Relaxed point defects in LaW2AsO9 (C2/c)

Each is one defect in a periodic cell, named by the atoms that it adds and removes. Nearby atoms may have rearranged, and its site needn't be the most stable one. Unless it was free, the lattice is the bulk crystal's, which may come from another functional.

F in place of one O atom (As4FLa4O35W8, charge +1), loosely relaxed in r2SCAN:
52
Lattice="-6.5537 -7.355 0.0306 -6.5537 7.355 0.0306 6.0881 0 -9.191" pbc="T T T"
O 1.17 5.008 -8.9
As 0.879 0.087 -8.781
W -5.158 1.522 -8.822
O -1.877 4.255 -8.733
O -3.381 1.412 -8.489
O 4.518 -0.297 -8.315
O -0.807 0.827 -8.326
O 0.81 -1.148 -7.477
O -3.387 -3.614 -7.316
O -6.114 1.17 -7.348
W -4.932 -2.816 -7.249
La -2.028 2.726 -6.965
La -1.934 -5.648 -6.856
O -4.337 3.581 -6.938
O 0.437 3.338 -6.662
O -0.578 -3.549 -6.511
W 0.936 -2.673 -6.432
O -4.728 -1.287 -6.19
O 2.255 1.225 -6.21
O -8.42 -0.349 -5.484
O -3.187 0.752 -5.397
O -0.725 1.378 -5.243
O -2.036 4.2 -5.057
As -4.859 0.028 -5.028
W 1.15 1.661 -4.904
O -5.306 5.162 -4.739
O -1.749 -5.113 -4.394
As -1.793 0.193 -4.369
W -8.187 -1.587 -4.261
O -4.921 -4.186 -4.082
O -6.425 -1.412 -3.857
F -3.942 -0.889 -3.685
O 1.303 0.424 -3.685
O -2.151 1.236 -2.977
O -9.281 -1.24 -2.889
W -7.985 2.71 -2.7
O -6.459 3.569 -2.633
O -7.413 -3.477 -2.319
La -5.041 5.597 -2.267
O -2.711 -3.546 -2.186
La -5.067 -2.658 -2.178
W -2.089 2.717 -1.832
O -3.636 3.538 -1.836
O -0.825 -1.204 -1.733
O -7.848 1.181 -1.658
O -6.233 -0.796 -0.8
O -11.513 0.243 -0.804
O -3.642 -1.363 -0.684
O -5.18 -4.287 -0.412
As -7.919 -0.052 -0.36
W -1.865 -1.537 -0.327
O -8.268 -5.147 -0.169

F in place of one O atom (As4FLa4O35W8, charge -1), loosely relaxed in r2SCAN:
52
Lattice="-6.5537 -7.355 0.0306 -6.5537 7.355 0.0306 6.0881 0 -9.191" pbc="T T T"
O 1.32 4.853 -9.085
As 0.91 0.024 -8.825
W -5.001 1.535 -8.692
O -3.092 1.517 -8.667
O -1.867 4.244 -8.631
O -0.706 0.837 -8.308
O 4.38 -0.339 -8.215
O -6.546 1.304 -7.663
O 0.88 -1.235 -7.503
W -4.959 -2.695 -7.327
O -3.375 -3.411 -7.072
O -4.356 3.431 -6.905
La -2.112 -5.581 -6.848
La -1.918 2.645 -6.824
O 0.364 3.545 -6.714
O -5.039 -1.057 -6.529
O -0.579 -3.522 -6.435
W 0.975 -2.719 -6.423
As -4.964 0.754 -6.159
O 2.15 1.232 -6.208
O -3.073 0.695 -5.542
O -8.401 -0.228 -5.43
O -0.593 1.463 -5.111
O -2.116 4.274 -5.056
W 1.175 1.616 -4.766
O -5.221 5.176 -4.76
O -1.871 -5.041 -4.377
W -8.213 -1.528 -4.251
As -2.184 -0.132 -4.272
O -4.906 -4.171 -4.033
O -6.51 -1.526 -3.736
F -3.66 -1.08 -3.688
O 1.46 0.393 -3.535
O -2.397 1.029 -2.911
O -9.267 -1.21 -2.843
W -7.971 2.742 -2.706
O -6.461 3.633 -2.733
La -5.013 5.638 -2.259
O -7.331 -3.871 -2.167
La -5.09 -2.671 -2.166
O -3.63 3.567 -2.182
O -2.656 -3.53 -2.095
W -2.238 2.557 -1.866
O -7.722 1.203 -1.698
O -0.766 -1.178 -1.603
O -6.212 -0.829 -0.788
O -3.625 -1.418 -0.691
O -11.248 0.194 -0.625
O -4.952 -4.276 -0.35
W -1.871 -1.572 -0.251
As -7.989 0.109 -0.289
O -2.252 2.145 -0.159

F in place of one O atom (As4FLa4O35W8, atomic moments summing to 0.6 μB), loosely relaxed in r2SCAN:
52
Lattice="-6.5537 -7.355 0.0306 -6.5537 7.355 0.0306 6.0881 0 -9.191" pbc="T T T"
O 1.212 5.094 -8.975
W -5.164 1.584 -8.934
As 0.909 0.043 -8.779
O -1.892 4.216 -8.671
O -3.431 1.383 -8.426
O 4.453 -0.34 -8.281
O -0.79 0.812 -8.329
O -6.301 1.253 -7.604
O 0.809 -1.171 -7.461
W -4.954 -2.675 -7.279
O -3.398 -3.48 -7.246
La -2.029 -5.61 -6.869
La -1.994 2.651 -6.881
O -4.347 3.541 -6.927
O 0.384 3.514 -6.72
O -0.591 -3.566 -6.501
W 0.933 -2.707 -6.428
O -4.862 -1.13 -6.262
O 2.174 1.263 -6.329
O -8.443 -0.274 -5.471
O -3.1 0.691 -5.39
As -4.892 0.392 -5.306
O -0.65 1.447 -5.197
O -2.095 4.234 -5.068
W 1.157 1.617 -4.906
O -5.304 5.097 -4.73
O -1.781 -5.086 -4.376
W -8.23 -1.555 -4.272
As -1.932 -0.04 -4.188
O -4.883 -4.221 -4.087
O -6.509 -1.457 -3.793
O 1.409 0.329 -3.752
F -3.379 -1.107 -3.546
O -9.291 -1.243 -2.869
O -2.248 1.132 -2.894
W -7.972 2.683 -2.677
O -6.436 3.526 -2.621
O -7.339 -3.653 -2.286
La -5.022 -2.616 -2.297
La -5.043 5.608 -2.276
O -2.661 -3.563 -2.108
O -3.612 3.565 -1.928
W -2.115 2.659 -1.831
O -0.84 -1.239 -1.684
O -7.855 1.14 -1.651
O -11.476 0.341 -0.964
O -6.233 -0.828 -0.79
O -3.672 -1.409 -0.636
O -5.082 -4.187 -0.495
W -1.892 -1.592 -0.284
As -7.902 -0.084 -0.341
O -1.855 2.191 -0.161
